Relaxed structures from a DFT study of one Hf atom on free-standing monolayer 1H-WS2 with O in place of one S of the upper face

They can include metastable forms and reference structures, such as a clean host or a free molecule. Learned potentials proposed many of the starting structures, and made any amorphous part.

A slab (HfOS53W27, net moment 2 μB), relaxed in r2SCAN+rVV10:
82
Lattice="14.2655 8.2362 0 -14.2655 8.2362 0 0 0 17" pbc="T T F"
S -0.002 0.401 6.681
S -1.623 2.931 6.949
S -3.427 10.85 6.945
S 3.425 10.851 6.944
S -4.731 2.782 7.025
S 4.728 2.783 7.026
S 1.621 2.929 6.951
S -9.482 5.48 7.043
S -6.349 5.491 7.04
S 6.346 5.49 7.04
S 9.479 5.48 7.042
S -3.195 5.564 7.031
S -0.001 5.605 7.02
S 3.191 5.564 7.032
S -7.966 8.236 7.042
S 7.963 8.236 7.041
S -11.097 8.295 6.99
S 11.094 8.295 6.99
S -6.443 10.964 7.04
S 6.442 10.964 7.039
S -1.666 13.65 7.048
S 1.663 13.652 7.048
S -4.841 8.202 7.051
S 4.839 8.202 7.051
S -1.612 8.278 7.069
S 1.609 8.278 7.069
S -0.001 10.982 7.082
W -1.579 1.121 8.474
W 1.576 1.118 8.475
W -0.001 3.762 8.543
Hf -0.005 15.288 8.453
W -6.291 3.67 8.609
W -3.165 3.741 8.585
W 3.162 3.741 8.585
W 6.288 3.67 8.61
W -7.928 6.403 8.607
W -4.795 6.402 8.618
W 4.792 6.402 8.618
W 7.926 6.403 8.607
W -11.06 6.47 8.576
W -1.608 6.454 8.608
W 1.605 6.454 8.608
W 11.057 6.468 8.575
W -6.413 9.144 8.619
W -3.284 9.107 8.632
W -0.001 9.139 8.638
W 3.282 9.108 8.631
W 6.411 9.144 8.618
W -9.557 9.185 8.586
W 9.555 9.184 8.585
W -2.077 11.639 8.637
W 2.076 11.64 8.636
W -4.878 11.849 8.617
W 4.876 11.848 8.616
W -0.001 12.83 8.635
O -0.003 0.422 9.645
S -1.562 2.837 10.125
S 1.559 2.836 10.125
S -11.199 8.314 10.105
S 11.197 8.314 10.103
S -1.674 13.692 10.145
S 1.672 13.69 10.145
S -4.701 2.767 10.162
S 4.699 2.768 10.163
S -9.506 5.505 10.155
S -6.356 5.487 10.186
S -3.18 5.529 10.179
S -0.001 5.54 10.151
S 3.177 5.529 10.179
S 6.353 5.487 10.186
S 9.503 5.506 10.156
S -7.998 8.239 10.17
S -4.852 8.194 10.198
S -1.614 8.249 10.186
S 4.85 8.194 10.197
S 7.996 8.239 10.169
S 1.612 8.25 10.186
S -6.453 10.968 10.193
S -0.002 10.982 10.207
S 6.451 10.968 10.192
S -3.44 10.856 10.319
S 3.438 10.856 10.318

A slab (HfOS53W27, net moment 2 μB), relaxed in r2SCAN+rVV10:
82
Lattice="14.2655 8.2362 0 -14.2655 8.2362 0 0 0 17" pbc="T T F"
S 13.907 8.04 6.681
S 3.144 5.781 6.945
S -7.695 8.084 6.944
S 10.905 8.179 6.95
S -1.647 2.719 6.99
S 1.6 2.856 7.048
S -6.285 5.415 7.039
S 9.4 5.437 7.02
S -3.162 5.46 7.041
S -0.017 5.525 7.043
S -11.001 8.208 7.048
S -1.593 8.233 7.04
S 7.839 8.223 7.032
S 1.538 8.337 7.04
S -3.233 10.929 7.032
S 9.479 10.944 7.025
S -0.057 10.989 7.025
S 3.139 11.019 7.042
S 6.325 10.992 7.04
S -1.738 13.606 6.95
S 1.523 13.702 6.99
S 4.768 13.71 7.043
S 4.744 2.749 7.082
S 6.28 5.495 7.069
S -4.695 8.183 7.051
S 4.73 8.33 7.052
S -6.375 10.943 7.069
Hf 1.014 0.597 8.453
W 10.996 6.359 8.543
W 12.496 9.046 8.474
W -0.192 14.551 8.475
W 3.144 1.824 8.635
W -3.188 3.608 8.585
W -0.085 3.665 8.576
W 6.34 3.67 8.639
W 3.136 4.218 8.637
W -7.834 6.328 8.617
W -4.724 6.351 8.618
W -1.593 6.409 8.607
W 7.861 6.404 8.608
W 1.554 6.538 8.617
W 4.725 6.529 8.632
W -9.053 8.857 8.637
W -6.257 9.079 8.632
W -3.159 9.124 8.618
W 9.432 9.109 8.585
W -0.045 9.194 8.61
W 3.129 9.22 8.619
W 6.313 9.19 8.618
W -4.797 11.857 8.608
W -1.67 11.866 8.585
W 1.522 11.923 8.586
W 4.745 11.903 8.607
W 7.931 11.852 8.61
W 3.122 14.582 8.576
O 13.888 8.029 9.644
S -1.613 2.622 10.104
S 1.561 2.841 10.145
S -11.032 8.182 10.145
S 11.017 8.173 10.125
S -1.688 13.706 10.125
S 1.455 13.78 10.105
S 4.744 2.749 10.208
S -6.284 5.404 10.192
S -3.148 5.43 10.169
S -0.027 5.492 10.156
S 6.303 5.512 10.187
S 9.456 5.47 10.152
S -4.682 8.178 10.197
S -1.586 8.229 10.186
S 7.876 8.229 10.179
S 1.529 8.343 10.192
S 4.732 8.344 10.198
S 9.507 10.926 10.162
S -6.349 10.954 10.187
S -3.21 10.958 10.179
S -0.058 11.022 10.163
S 3.12 11.046 10.17
S 6.325 11 10.186
S 4.734 13.718 10.156
S 3.133 5.79 10.319
S -7.694 8.069 10.319
